Relaxed surfaces of KSbO3 (R-3)

Miller indices refer to the conventional cell with roughly a = 5.4 Å, c = 18.3 Å. A slab's termination, or an adsorbate's site, needn't be the most stable one. Unless it was free, the lattice is the bulk crystal's, which may come from another functional.

A (11-20) slab (8 K, 24 O and 8 Sb atoms), relaxed in r2SCAN:
40
Lattice="6.8519 0 0 2.601 8.3252 0 0 0 25.8406" pbc="T T F"
O 1.947 2.305 7.585
O 6.9 5.669 7.604
K 2.658 4.955 8.047
K 6.358 3.131 8.278
O 4.859 7.713 8.565
O 4.5 0.519 9.025
Sb 2.655 1.302 8.961
Sb 6.627 6.885 8.967
O 3.359 2.909 10.001
O 8.301 6.435 10.003
O 1.55 1.181 10.568
O 5.836 6.065 10.559
O 7.316 3.681 10.844
K 5.709 1.32 11.343
K 3.665 7.064 11.411
Sb 2.137 2.838 11.589
Sb 7.451 5.528 11.6
O 2.352 4.727 12.193
O 7.806 7.253 12.597
O 3.613 2.078 12.695
O 1.114 2.084 13.145
O 6.373 5.235 13.244
O 4.975 7.761 13.648
Sb 6.728 6.96 14.241
Sb 2.59 1.325 14.252
K 3.662 5.423 14.43
K 5.869 2.843 14.497
O 4.262 0.482 14.996
O 3.177 2.981 15.272
O 8.343 6.423 15.282
O 1.367 1.253 15.84
O 5.879 6.052 15.838
O 7.078 3.644 16.816
Sb 2.071 2.861 16.879
Sb 7.552 5.603 16.874
O 2.469 4.775 17.275
K 5.22 1.032 17.563
K 4.67 7.533 17.794
O 7.279 6.818 18.237
O 2.779 1.857 18.256

A (10-11) slab (6 K, 18 O and 6 Sb atoms), relaxed in r2SCAN:
30
Lattice="5.3969 0 0 -2.6984 6.2981 0 0 0 28.6272" pbc="T T F"
K 0.027 0.815 7.128
O 2.724 1.173 7.391
O 1.076 2.862 9.026
Sb 2.726 1.731 9.163
O 4.404 0.731 9.658
O 3.798 3.181 9.921
O 1.644 0.936 10.593
Sb 0.03 2.198 10.568
K 2.692 5.057 11.191
O 0.582 3.647 11.803
O -0.553 1.445 12.336
K 0.024 6.287 12.726
O -1.617 4.107 13.515
Sb 0 2.897 13.592
O 1.662 1.932 14.129
O 1.037 4.366 14.498
Sb 2.699 3.401 15.035
O 4.315 2.191 15.112
K 2.675 0.011 15.901
O 3.251 4.853 16.291
O 2.116 2.651 16.824
K 0.007 1.241 17.436
O 1.054 5.362 18.034
Sb 2.669 4.1 18.059
O -1.099 3.117 18.706
O -1.706 5.567 18.969
Sb -0.028 4.567 19.464
O 1.622 3.437 19.601
O -0.025 5.125 21.236
K 2.672 5.483 21.499

A (01-12) slab (6 K, 18 O and 6 Sb atoms), relaxed in r2SCAN:
30
Lattice="5.3969 0 0 0 6.8519 0 0 0 26.9719" pbc="T T F"
O 0.236 4.232 7.614
K 2.68 5.499 7.77
O 1.558 1.632 8.418
Sb 5.377 2.805 8.779
O 4.244 1.214 9.079
O 3.694 3.657 9.528
Sb 2.654 2.042 10.046
K 5.33 5.942 10.137
O 1.023 3.173 10.4
O 2.151 0.273 10.848
O 3.29 2.251 11.927
O 4.355 6.286 12.551
K 5.359 3.657 12.654
Sb 2.7 0.525 12.765
O 1.61 5.851 13.439
O 1.089 1.476 13.533
Sb 5.395 6.803 14.207
K 2.737 3.67 14.318
O 3.74 1.042 14.421
O 4.805 5.076 15.045
O 0.548 0.202 16.124
O 1.676 4.154 16.572
K 2.765 1.386 16.835
Sb 0.044 5.286 16.926
O 4.401 3.67 17.444
O 3.852 6.113 17.893
Sb 2.718 4.522 18.193
O 1.141 5.695 18.554
K 0.019 1.829 19.202
O 2.463 3.096 19.358

A (3-2-12) slab (12 K, 36 O and 12 Sb atoms), relaxed in r2SCAN:
60
Lattice="8.722 0 0 1.2961 10.1745 0 0 0 26.8725" pbc="T T F"
O 4.706 8.031 7.505
K 4.702 0.073 7.651
O 0.706 4.505 8.479
O 6.071 2.053 8.924
K 6.532 4.878 8.854
O 1.602 7.784 9.031
Sb 3.591 7.922 8.96
O 3.364 5.942 9.162
O 3.497 9.93 9.395
Sb 1.406 5.852 9.525
K 0.74 2.227 9.821
O 8.36 6.314 10.443
O 6.347 10.052 10.489
Sb 5.347 1.861 10.626
O 4.43 7.966 10.73
K 8.982 9.196 10.807
O 3.42 1.759 11.052
O 5.577 3.744 11.204
Sb 4.459 9.904 11.152
O 1.817 5.352 11.375
O 6.593 1.584 12.126
O 8.497 3.686 12.074
K 4.264 5.86 12.107
O 2.727 10.108 12.168
Sb 8.766 5.686 12.286
Sb 6.696 3.474 12.868
O 8.99 7.588 12.857
K 2.397 3.185 13
O 6.915 5.473 12.988
O 5.068 9.549 13.013
O 4.95 3.488 13.86
O 3.103 7.564 13.885
K 7.621 9.852 13.873
O 1.028 5.449 14.015
Sb 3.322 9.563 14.005
Sb 1.252 7.352 14.587
O 2.129 1.279 14.747
O 7.291 2.929 14.705
K 5.754 7.177 14.765
O 1.521 9.352 14.798
O 8.201 7.685 15.498
Sb 5.559 3.134 15.72
O 4.442 9.294 15.668
O 5.302 1.104 15.821
K 1.036 3.841 16.065
O 5.588 5.071 16.142
Sb 3.376 1.002 16.247
O 3.671 2.985 16.384
O 1.658 6.723 16.43
K 7.982 0.636 17.052
Sb 8.612 7.186 17.347
O 6.521 3.107 17.477
O 6.654 7.095 17.711
O 8.416 5.253 17.842
O 2.651 0.809 17.948
Sb 6.427 5.115 17.913
K 3.486 8.159 18.019
O 9.312 8.533 18.393
K 4.02 2.79 19.222
O 5.312 5.006 19.368

A (3-1-27) slab (16 K, 48 O and 16 Sb atoms), relaxed in r2SCAN:
80
Lattice="10.2567 0 0 -0.3177 10.2518 0 0 0 27.2461" pbc="T T F"
K 2.413 6.44 7.241
O -0.039 5.474 7.453
O 0.126 2.009 8.011
O 6.967 1.299 8.331
O 2.231 3.91 8.292
K 8.562 7.338 8.304
Sb 0.23 3.957 8.484
O 4.101 8.148 8.63
Sb 8.684 1.519 8.941
K 2.049 0.511 9.061
O 8.67 3.532 9.111
O 9.003 9.884 9.197
O 4.59 4.893 9.579
O 6.519 6.894 9.795
K 5.358 0.135 9.946
Sb 4.516 6.839 9.887
Sb 2.764 4.308 10.178
O 2.607 6.319 10.174
O 0.762 4.256 10.343
K 6.485 3.534 10.538
O 3.274 2.428 10.591
O 8.753 1.442 10.907
O 8.877 7.776 11.16
O 0.662 9.828 11.205
Sb 8.914 9.777 11.231
O 6.962 9.377 11.538
O 4.924 7.407 11.715
Sb 6.989 7.371 11.666
K 0.684 6.558 11.978
O 7.38 5.478 12.144
K 9.461 3.541 12.231
O 2.861 4.391 12.163
Sb 3.256 2.502 12.646
O 3.303 0.501 12.665
O 5.254 2.628 12.685
O 1.323 2.059 12.986
Sb 1.406 0.052 13.087
O 9.324 10.166 13.149
K 5.035 9.535 13.531
O 1.534 8.413 13.588
K 3.484 6.355 13.715
O 6.985 7.477 13.658
O 9.452 5.724 14.097
Sb 7.431 5.586 14.159
O 7.513 3.579 14.26
O 3.583 3.01 14.561
Sb 5.58 3.137 14.6
O 5.533 5.137 14.582
K 9.633 2.097 15.015
O 1.457 0.16 15.102
O 5.976 1.247 15.084
K 7.835 9.332 15.268
O 3.595 8.483 15.531
Sb 1.53 8.519 15.58
O 1.557 6.513 15.708
O 7.857 6.062 16.041
Sb 9.862 6.113 16.015
O 9.899 8.114 16.086
O 0.084 4.196 16.339
K 2.352 2.104 16.708
O 5.563 3.21 16.655
O 8.075 1.382 16.903
Sb 6.073 1.33 17.069
O 5.912 9.571 17.072
K 3.479 5.503 17.3
Sb 4.003 9.051 17.359
O 2.001 8.996 17.451
O 4.247 0.745 17.667
O 9.773 6.006 18.049
O 0.167 2.107 18.135
K 6.788 5.127 18.185
Sb 0.153 4.12 18.305
O 4.418 7.742 18.616
Sb 8.607 1.681 18.762
O 1.87 4.339 18.915
K -0.042 8.552 18.942
O 6.606 1.728 18.954
O 8.711 3.629 19.235
O 8.876 0.164 19.793
K 6.106 9.45 20.005

A (10-14) slab (8 K, 24 O and 8 Sb atoms), relaxed in r2SCAN:
40
Lattice="5.3969 0 0 0 8.722 0 0 0 27.6824" pbc="T T F"
O 1.097 8.186 7.919
O 2.525 5.539 8.1
O 3.75 0.205 8.428
K 2.751 2.608 8.574
Sb 2.68 7.282 8.747
K 0.031 4.701 8.903
Sb 0.002 8.572 9.516
O 0.514 1.794 9.657
O 4.367 6.871 9.756
O 1.596 7.601 10.345
O 3.809 3.202 10.956
O 4.815 0.291 11.378
Sb 0.015 2.166 11.603
O 1.091 3.863 11.6
K 0.039 6.14 12.083
K 2.795 7.929 12.545
O 1.671 1.609 12.586
Sb 2.718 3.332 12.646
O 3.242 5.203 13.082
O 4.333 2.326 13.277
O 1.064 6.396 14.406
O 2.155 3.519 14.6
Sb 2.679 5.39 15.036
K 2.602 0.793 15.137
O 3.726 7.113 15.096
K 5.358 2.582 15.6
O 4.306 4.859 16.082
Sb 5.382 6.557 16.08
O 0.582 8.431 16.304
O 1.588 5.52 16.727
O 3.801 1.121 17.337
O 1.03 1.851 17.927
O 4.883 6.928 18.026
Sb 5.395 0.15 18.166
K 5.366 4.021 18.78
Sb 2.717 1.44 18.935
K 2.646 6.114 19.109
O 1.647 8.517 19.255
O 2.872 3.183 19.583
O 4.3 0.536 19.763

A (2-1-13) slab (10 K, 30 O and 10 Sb atoms), relaxed in r2SCAN:
50
Lattice="6.8519 0 0 2.1254 9.1028 0 0 0 27.529" pbc="T T F"
K 5.736 6.338 7.902
O 0.401 0.388 8.098
O 1.445 5.564 8.148
O 3.093 2.511 8.43
Sb 1.747 1.192 9.053
Sb 2.28 4.228 9.11
O 4.17 4.914 9.346
O 5.244 8.82 9.333
O 0.819 2.948 9.438
K 8.144 7.813 9.634
K 5.286 2.067 9.756
O 1.533 0.856 10.972
O 2.316 4.611 11.026
O 5.755 6.624 11.16
O 3.296 7.209 11.232
Sb 4.149 5.404 11.302
Sb 4.881 8.435 11.312
O 4.489 0.259 11.749
O 5.2 3.811 11.829
K 0.904 2.895 12.347
K 7.84 6.198 12.687
O 3.709 5.283 13.259
O 4.675 8.731 13.275
O 3.243 2.386 13.639
Sb 4.233 0.624 13.717
Sb 4.744 3.68 13.812
O 5.735 1.918 13.89
O 6.428 4.675 14.254
O 7.394 8.123 14.27
K 3.262 7.208 14.842
K 1.221 1.408 15.182
O 3.777 0.492 15.7
O 4.489 4.044 15.78
Sb 6.222 4.972 16.217
Sb 6.954 8.002 16.227
O 7.807 6.197 16.297
O 5.347 6.782 16.369
O 8.787 8.795 16.503
O 7.444 3.447 16.557
K 3.692 2.236 17.773
K 2.959 5.593 17.895
O 1.306 1.356 18.091
O 5.859 4.587 18.196
O 6.932 8.493 18.183
Sb 6.697 0.075 18.419
Sb 7.231 3.111 18.476
O 5.884 1.792 19.099
O 1.724 3.916 19.431
O 2.806 7.842 19.381
K 5.367 7.068 19.627
